Relaxed structures: P21/c TaON(111) on P2/c ScTaO4(11-1)

1 cell of TaON(111) on 1 of ScTaO4(11-1), with [1-10] along [101]; the film is strained by +3.0% and −3.1% in the plane and +0.4% along its normal. The learned potential PET-MAD placed the film on the substrate, for up to three pairs of terminations. DFT then relaxed up to 6 Å on each side of the interface, with the rest of the substrate held and the rest of the film rigid, and the same atoms of each slab alone.

The interface (28 N, 76 O, 12 Sc and 40 Ta atoms), relaxed in r2SCAN+rVV10:
156
Lattice="6.9225 0 0 3.2428 6.6907 0 0 0 50.4" pbc="T T F"
O 1.936 0.581 7.063
O 4.619 0.697 7.175
O 6.967 2.716 7.301
O 3 3.195 7.848
Sc 5.053 2.592 7.908
O 5.248 4.783 7.941
Ta 6.659 6.241 8.028
Ta 1.483 2.024 8.176
Sc 3.284 5.258 8.405
O 8.111 5.183 8.785
O 7.076 0.531 9.078
O 2.951 0.703 9.407
O 5.247 2.498 9.94
O 8.014 2.63 10.104
O 3.421 4.621 10.336
Sc 8.273 4.528 10.834
Ta 6.701 1.195 10.871
O 6.254 5.051 11.012
O 8.497 6.685 11.188
Ta 4.854 3.837 11.341
Sc 3.242 0.51 11.403
O 1.181 0.402 11.856
O 3.424 2.443 12.086
O 6.209 2.551 12.274
O 8.509 4.384 12.949
O 4.369 4.505 13.143
O 6.633 6.528 13.383
Ta 2.978 3.083 13.896
Sc 4.6 6.429 13.896
O 6.246 0.243 14.033
O 1.55 1.879 14.196
Sc 6.439 2.383 14.333
Ta 8.061 5.73 14.333
O 4.406 2.285 14.846
O 6.67 4.307 15.086
O 2.53 4.428 15.28
O 4.83 6.261 15.955
O 7.612 6.382 16.149
O 6.633 1.714 16.388
Sc 4.6 1.615 16.902
Ta 6.221 4.959 16.902
O 2.566 2.119 17.038
O 4.793 3.755 17.202
Ta 1.138 0.916 17.338
Sc 2.76 4.26 17.339
O 7.649 4.161 17.852
O 9.912 6.184 18.092
O 5.772 6.305 18.286
O 4.785 1.396 18.965
O 7.651 1.568 19.137
O 2.926 3.584 19.394
Ta 6.249 0.14 19.921
Sc 7.802 3.469 19.91
O 5.809 4.051 19.978
Ta 4.401 2.824 20.3
O 8.069 5.61 20.268
Sc 6.056 6.267 20.324
O 4.053 6.101 20.805
O 5.952 1.646 21.161
O 3.114 1.409 21.266
O 8.148 3.277 22.028
O 4.08 3.518 22.096
O 6.208 5.533 22.314
O 9.166 6.182 22.739
Sc 4.151 5.409 22.884
Ta 2.777 2.193 23.124
Ta 7.786 4.934 23.083
Sc 6.388 1.726 23.173
O 1.333 0.839 23.405
O 4.456 1.543 23.712
O 2.598 3.998 24.04
O 6.757 3.522 24.213
O 7.523 5.82 24.821
N 4.632 5.25 24.966
O 6.354 0.889 25.205
N 2.623 1.854 25.314
Ta 1.233 0.438 25.721
Ta 4.37 0.91 25.768
Ta 3.194 3.995 25.966
Ta 6.296 4.456 25.977
N 4.886 2.965 26.299
O 8.165 3.956 26.51
N 6.173 6.383 26.786
O 3.372 5.668 27.036
O 0.878 1.4 27.48
N 5.012 0.76 27.692
O 3.013 3.129 27.935
N 6.246 4.133 28.097
Ta 4.86 2.671 28.457
Ta 7.976 3.137 28.493
Ta 6.783 6.239 28.702
Ta 9.909 6.687 28.761
N 8.497 5.218 29.079
O 4.834 6.222 29.262
N 6.52 1.929 29.522
O 3.734 1.248 29.75
O 4.454 3.664 30.199
N 1.671 3.01 30.427
O 6.6 5.39 30.699
N 9.859 6.375 30.867
Ta 8.448 4.929 31.196
Ta 4.658 5.369 31.25
Ta 7.143 1.807 31.445
Ta 3.351 2.248 31.5
N 1.94 0.802 31.826
O 5.2 1.787 31.997
N 3.207 4.17 32.268
O 7.344 3.511 32.496
O 8.076 5.93 32.949
N 5.292 5.276 33.178
O 6.978 0.965 33.45
N 3.315 1.95 33.618
Ta 1.905 0.505 33.947
Ta 5.037 0.944 34.001
Ta 3.842 4.073 34.196
Ta 6.973 4.514 34.251
N 5.562 3.068 34.577
O 8.821 4.053 34.747
N 6.828 6.436 35.019
O 4.044 5.777 35.247
O 1.532 1.505 35.7
N 5.671 0.851 35.929
O 3.678 3.231 36.2
N 6.937 4.216 36.368
Ta 5.526 2.771 36.697
Ta 1.736 3.21 36.752
Ta 7.464 6.339 36.947
Ta 0.429 0.09 37.001
N 9.184 5.334 37.328
O 5.521 6.319 37.498
N 7.207 2.011 37.77
O 4.422 1.352 37.998
O 5.133 3.761 38.435
N 2.34 3.094 38.693
O 7.285 5.489 38.918
N 3.618 6.505 39.112
Ta 5.333 5.469 39.441
Ta 9.13 5.05 39.45
Ta 7.812 1.887 39.734
Ta 3.983 2.346 39.758
N 2.586 0.868 40.082
O 5.839 1.877 40.28
N 3.888 4.274 40.495
O 8.013 3.646 40.732
O 8.808 6.067 41.151
N 6 5.316 41.327
O 0.724 1.192 41.824
N 3.896 2.053 41.878
Ta 2.57 0.383 42.184
Ta 5.596 1.131 42.225
Ta 4.458 4.208 42.444
Ta 7.673 4.571 42.473
N 6.136 3.227 42.968
O 2.498 4.112 43.081
N 7.548 6.521 43.174
O 4.641 5.896 43.341

The strained slab of P21/c TaON(111) alone (28 N, 28 O and 28 Ta atoms), relaxed in r2SCAN+rVV10:
84
Lattice="6.9225 0 0 3.2428 6.6907 0 0 0 32" pbc="T T F"
O 7.439 5.837 6.718
N 4.547 5.189 6.901
O 6.359 0.91 7.04
N 2.712 1.816 7.147
Ta 1.168 0.449 7.633
Ta 4.383 0.815 7.654
Ta 3.281 3.883 7.872
Ta 6.303 4.651 7.909
N 4.978 2.968 8.228
O 8.144 3.871 8.278
N 6.12 6.414 8.752
O 3.35 5.662 8.96
O 0.859 1.404 9.37
N 4.981 0.751 9.602
O 3.024 3.154 9.823
N 6.27 4.175 10.012
Ta 4.89 2.681 10.354
Ta 7.979 3.161 10.369
Ta 9.907 6.678 10.645
Ta 6.784 6.256 10.65
N 8.5 5.219 10.984
O 4.833 6.248 11.181
N 6.527 1.946 11.409
O 3.743 1.27 11.664
O 4.451 3.678 12.099
N 1.668 3.024 12.328
O 6.597 5.404 12.599
N 9.856 6.389 12.767
Ta 8.446 4.944 13.096
Ta 4.655 5.383 13.15
Ta 7.14 1.821 13.345
Ta 3.349 2.263 13.4
N 1.938 0.816 13.726
O 5.197 1.801 13.897
N 3.204 4.184 14.168
O 7.342 3.525 14.396
O 8.073 5.944 14.849
N 5.29 5.29 15.078
O 6.976 0.98 15.35
N 3.312 1.965 15.518
Ta 1.902 0.519 15.847
Ta 5.034 0.959 15.901
Ta 3.839 4.087 16.096
Ta 6.97 4.529 16.151
N 5.559 3.082 16.477
O 8.819 4.067 16.647
N 6.825 6.45 16.919
O 4.041 5.791 17.147
O 1.529 1.519 17.6
N 5.668 0.865 17.829
O 3.675 3.245 18.101
N 6.934 4.231 18.268
Ta 5.524 2.785 18.598
Ta 1.733 3.225 18.652
Ta 7.461 6.353 18.847
Ta 0.426 0.104 18.901
N 9.181 5.348 19.228
O 5.518 6.333 19.398
N 7.204 2.025 19.67
O 4.42 1.366 19.898
O 5.13 3.776 20.335
N 2.337 3.109 20.593
O 7.282 5.503 20.818
N 3.615 6.519 21.012
Ta 5.33 5.484 21.341
Ta 9.127 5.064 21.35
Ta 7.809 1.901 21.634
Ta 3.98 2.36 21.658
N 2.583 0.882 21.982
O 5.837 1.891 22.18
N 3.886 4.288 22.395
O 8.01 3.66 22.632
O 8.806 6.082 23.051
N 5.997 5.33 23.227
O 0.721 1.206 23.724
N 3.893 2.067 23.778
Ta 2.567 0.397 24.084
Ta 5.594 1.146 24.125
Ta 4.456 4.222 24.344
Ta 7.67 4.586 24.373
N 6.134 3.242 24.868
O 2.495 4.127 24.981
N 7.545 6.536 25.074
O 4.638 5.911 25.241
